Relaxed crystal structures

MoFeP2 (P63/mmc), no spin, relaxed in r2SCAN:
{"group": "P6_3/mmc", "cell": {"a": 3.265, "c": 11.302}, "sites": [["Mo", "2b", 0, 0, 0.25], ["Fe", "2a", 0, 0, 0], ["P", "4f", "1/3", "2/3", 0.1095]]}

Mo2BP (P63/mmc), relaxed in r2SCAN:
{"group": "P6_3/mmc", "cell": {"a": 3.262, "c": 11.16}, "sites": [["Mo", "4f", "1/3", "2/3", 0.105], ["P", "2d", "1/3", "2/3", 0.75], ["B", "2a", 0, 0, 0]]}

MoMnP2 (P63/mmc), relaxed in r2SCAN:
{"group": "P6_3/mmc", "cell": {"a": 3.262, "c": 12.112}, "sites": [["Mo", "2b", 0, 0, 0.25], ["Mn", "2a", 0, 0, 0], ["P", "4f", "1/3", "2/3", 0.1196]]}

MoMnP2 (P63/mmc), no spin, relaxed in r2SCAN:
{"group": "P6_3/mmc", "cell": {"a": 3.209, "c": 11.808}, "sites": [["Mo", "2b", 0, 0, 0.25], ["Mn", "2a", 0, 0, 0], ["P", "4f", "1/3", "2/3", 0.1152]]}

MoMnAs2 (P63/mmc), relaxed in r2SCAN:
{"group": "P6_3/mmc", "cell": {"a": 3.507, "c": 12.741}, "sites": [["Mo", "2b", 0, 0, 0.25], ["Mn", "2a", 0, 0, 0], ["As", "4f", "1/3", "2/3", 0.1266]]}

MoCrP2 (P63/mmc), relaxed in r2SCAN:
{"group": "P6_3/mmc", "cell": {"a": 3.306, "c": 12.125}, "sites": [["Mo", "2b", 0, 0, 0.25], ["Cr", "2a", 0, 0, 0], ["P", "4f", "1/3", "2/3", 0.1224]]}

VMoAs2 (P63/mmc), relaxed in r2SCAN:
{"group": "P6_3/mmc", "cell": {"a": 3.41, "c": 12.874}, "sites": [["Mo", "2b", 0, 0, 0.25], ["V", "2a", 0, 0, 0], ["As", "4f", "1/3", "2/3", 0.1242]]}

VMoP2 (P63/mmc), relaxed in r2SCAN:
{"group": "P6_3/mmc", "cell": {"a": 3.186, "c": 12.588}, "sites": [["Mo", "2b", 0, 0, 0.25], ["V", "2a", 0, 0, 0], ["P", "4f", "1/3", "2/3", 0.1215]]}
